Relaxed crystal structures

Sm3(BO3)S3 (P-1), relaxed in r2SCAN:
{"group": "P-1", "cell": {"a": 4.035, "b": 7.671, "c": 11.279, "alpha": 91.24, "beta": 91.23, "gamma": 90.54}, "sites": [["Sm", "2i", 0.2257, 0.2407, 0.0051], ["Sm", "2i", 0.2297, 0.6303, 0.677], ["Sm", "2i", 0.2638, 0.1398, 0.648], ["B", "2i", 0.3913, 0.5588, 0.1485], ["O", "2i", 0.2658, 0.6265, 0.0455], ["O", "2i", 0.279, 0.4018, 0.1891], ["O", "2i", 0.324, 0.3653, 0.8026], ["S", "2i", 0.2368, 0.6261, 0.4172], ["S", "2i", 0.2523, 0.9403, 0.8606], ["S", "2i", 0.2536, 0.1158, 0.3949]]}

B6S (Pmna), relaxed in r2SCAN:
{"group": "Pmna", "cell": {"a": 5.813, "b": 5.304, "c": 8.196}, "sites": [["B", "8i", 0.1586, 0.1381, 0.1639], ["B", "8i", 0.2405, 0.1482, 0.9557], ["B", "4h", 0, 0.3374, 0.0171], ["B", "4h", 0, 0.1507, 0.8335], ["S", "4h", 0.5, 0.3113, 0.8692]]}

BS (R-3m), relaxed in r2SCAN:
{"group": "R-3m", "cell": {"a": 3.054, "c": 21.479}, "sites": [["B", "6c", 0, 0, 0.0395], ["S", "6c", 0, 0, 0.255]]}

B36O5 (Cm), relaxed in r2SCAN:
{"group": "Cm", "cell": {"a": 9.204, "b": 15.941, "c": 5.127, "beta": 126.77}, "sites": [["B", "2a", 0.002, 0, 0.6622], ["B", "2a", 0.0029, 0, 0.334], ["B", "2a", 0.2128, 0, 0.0715], ["B", "2a", 0.7986, 0, 0.9214], ["B", "4b", 0.8332, 0.0551, 0.6638], ["B", "4b", 0.1703, 0.055, 0.3323], ["B", "4b", 0.9388, 0.0877, 0.0782], ["B", "4b", 0.0622, 0.0874, 0.9199], ["B", "4b", 0.9946, 0.3345, 0.6663], ["B", "4b", -0.004, 0.3374, 0.3389], ["B", "4b", 0.1984, 0.3347, 0.082], ["B", "4b", 0.7947, 0.3352, 0.923], ["B", "4b", 0.8281, 0.3904, 0.6651], ["B", "4b", 0.8282, 0.2782, 0.6661], ["B", "4b", 0.1622, 0.3921, 0.3379], ["B", "4b", 0.1638, 0.2799, 0.3416], ["B", "4b", 0.9263, 0.429, 0.0737], ["B", "4b", 0.9353, 0.2471, 0.0828], ["B", "4b", 0.0568, 0.4226, 0.9227], ["B", "4b", 0.0583, 0.2468, 0.9249], ["O", "2a", 0.6192, 0, 0.8604], ["O", "4b", 0.3769, 0.3335, 0.1393], ["O", "4b", 0.618, 0.3323, 0.8648]]}

B9O (C2/m), relaxed in r2SCAN:
{"group": "C2/m", "cell": {"a": 9.101, "b": 15.709, "c": 5.12, "beta": 126.33}, "sites": [["B", "4i", 1.0007, 0, 0.6653], ["B", "4i", 0.212, 0, 0.07], ["B", "8j", 0.8303, 0.0551, 0.67], ["B", "8j", 0.9384, 0.0878, 0.0801], ["B", "8j", 1.0017, 0.3393, 0.6659], ["B", "8j", 0.2022, 0.3372, 0.0799], ["B", "8j", 0.8346, 0.3944, 0.666], ["B", "8j", 0.8324, 0.2803, 0.6625], ["B", "8j", 0.9305, 0.4322, 0.0725], ["B", "8j", 0.9383, 0.2486, 0.0797], ["O", "8j", 0.3812, 0.3322, 0.1419]]}

B9O (C2/m), relaxed in r2SCAN:
{"group": "C2/m", "cell": {"a": 8.75, "b": 5.311, "c": 15.279, "beta": 124.35}, "sites": [["B", "4i", 0.9913, 0, 0.8838], ["B", "8j", 0.167, 0.1662, 0.9987], ["B", "4i", 0.7888, 0, 0.8884], ["B", "8j", 0.0672, 0.2629, 0.0694], ["B", "4i", 0.0219, 0, 0.2316], ["B", "4i", 0.0206, 0, 0.4534], ["B", "8j", 0.1963, 0.1662, 0.3471], ["B", "8j", 0.8567, 0.1699, 0.3431], ["B", "4i", 0.8172, 0, 0.2325], ["B", "4i", 0.2397, 0, 0.4643], ["B", "8j", 0.0948, 0.2709, 0.4168], ["B", "8j", 0.9621, 0.2646, 0.2764], ["O", "4i", 0.6023, 0, 0.7863], ["O", "4i", 0.6334, 0, 0.1302]]}

B6S (R-3m), relaxed in r2SCAN:
{"group": "R-3m", "cell": {"a": 5.911, "c": 12.315}, "sites": [["B", "18h", 0.1035, 0.8965, 0.8821], ["B", "18h", 0.156, 0.844, 0.0262], ["S", "6c", 0, 0, 0.3828]]}

B9O (C2/m), relaxed in r2SCAN:
{"group": "C2/m", "cell": {"a": 26.233, "b": 5.294, "c": 5.1, "beta": 124.15}, "sites": [["B", "4i", 0.9987, 0, 0.8319], ["B", "8j", 0.9422, 0.1676, 0.4858], ["B", "4i", 0.0683, 0, -0.1602], ["B", "8j", 0.9795, 0.2643, 0.293], ["B", "4i", 0.6729, 0, 0.8777], ["B", "4i", 0.6697, 0, 0.198], ["B", "8j", 0.1158, 0.3307, 0.539], ["B", "8j", 0.2268, 0.3333, 0.532], ["B", "4i", 0.7444, 0, -0.113], ["B", "4i", 0.6021, 0, 1.2032], ["B", "8j", 0.1499, 0.2359, 0.3337], ["B", "8j", 0.1957, 0.2266, 0.7524], ["O", "4i", 0.1288, 0, 0.1488], ["O", "4i", 0.5411, 0, 0.8948]]}

B9O (Cmcm), relaxed in r2SCAN:
{"group": "Cmcm", "cell": {"a": 5.313, "b": 8.748, "c": 25.226}, "sites": [["B", "8f", 0, 0.3867, 0.1921], ["B", "8f", 0, 0.5937, 0.1939], ["B", "16h", 0.2628, 0.492, 0.2153], ["B", "8g", 0.1659, 0.6615, 0.25], ["B", "8g", 0.1663, 0.3249, 0.25], ["B", "8f", 0, 0.2864, 0.1343], ["B", "8f", 0, 0.0666, 0.0233], ["B", "16h", 0.166, 0.3471, 0.0765], ["B", "16h", 0.1698, 0.0113, 0.0784], ["B", "8f", 0, 0.0807, 0.1337], ["B", "8f", 0, 0.275, 0.0178], ["B", "16h", 0.2707, 0.1769, 0.0415], ["B", "16h", 0.2645, 0.1824, 0.1117], ["O", "8f", 0, 0.6799, 0.143], ["O", "8f", 0, 0.9974, 0.1849]]}

B9O (C2/m), relaxed in r2SCAN:
{"group": "C2/m", "cell": {"a": 8.75, "b": 5.305, "c": 30.553, "beta": 124.24}, "sites": [["B", "4i", 0.9929, 0, 0.9425], ["B", "8j", 0.1673, 0.1667, 0.9995], ["B", "4i", 0.7899, 0, 0.9443], ["B", "8j", 0.0669, 0.2638, 0.0348], ["B", "4i", 0.0213, 0, 0.115], ["B", "4i", 0.0369, 0, 0.2306], ["B", "8j", 0.1958, 0.1665, 0.172], ["B", "8j", 0.8616, 0.1665, 0.1732], ["B", "4i", 0.8185, 0, 0.1169], ["B", "4i", 0.2393, 0, 0.2283], ["B", "8j", 0.0955, 0.2633, 0.2072], ["B", "8j", 0.9616, 0.2635, 0.1378], ["B", "4i", 0.0498, 0, 0.2882], ["B", "4i", 0.049, 0, 0.3996], ["B", "8j", 0.2239, 0.1664, 0.346], ["B", "8j", 0.8848, 0.1698, 0.3442], ["B", "4i", 0.8452, 0, 0.2888], ["B", "4i", 0.2673, 0, 0.4046], ["B", "8j", 0.1217, 0.2718, 0.3805], ["B", "8j", 0.9896, 0.2645, 0.3106], ["B", "4i", 0.0078, 0, 0.4465], ["B", "4i", 0.7882, 0, 0.44], ["B", "8j", 0.9343, 0.2722, 0.4647], ["B", "8j", 0.1716, 0.1693, 0.5022], ["O", "4i", 0.395, 0, 0.1068], ["O", "4i", 0.6334, 0, 0.0658], ["O", "4i", 0.4253, 0, 0.2793], ["O", "4i", 0.6616, 0, 0.2378]]}
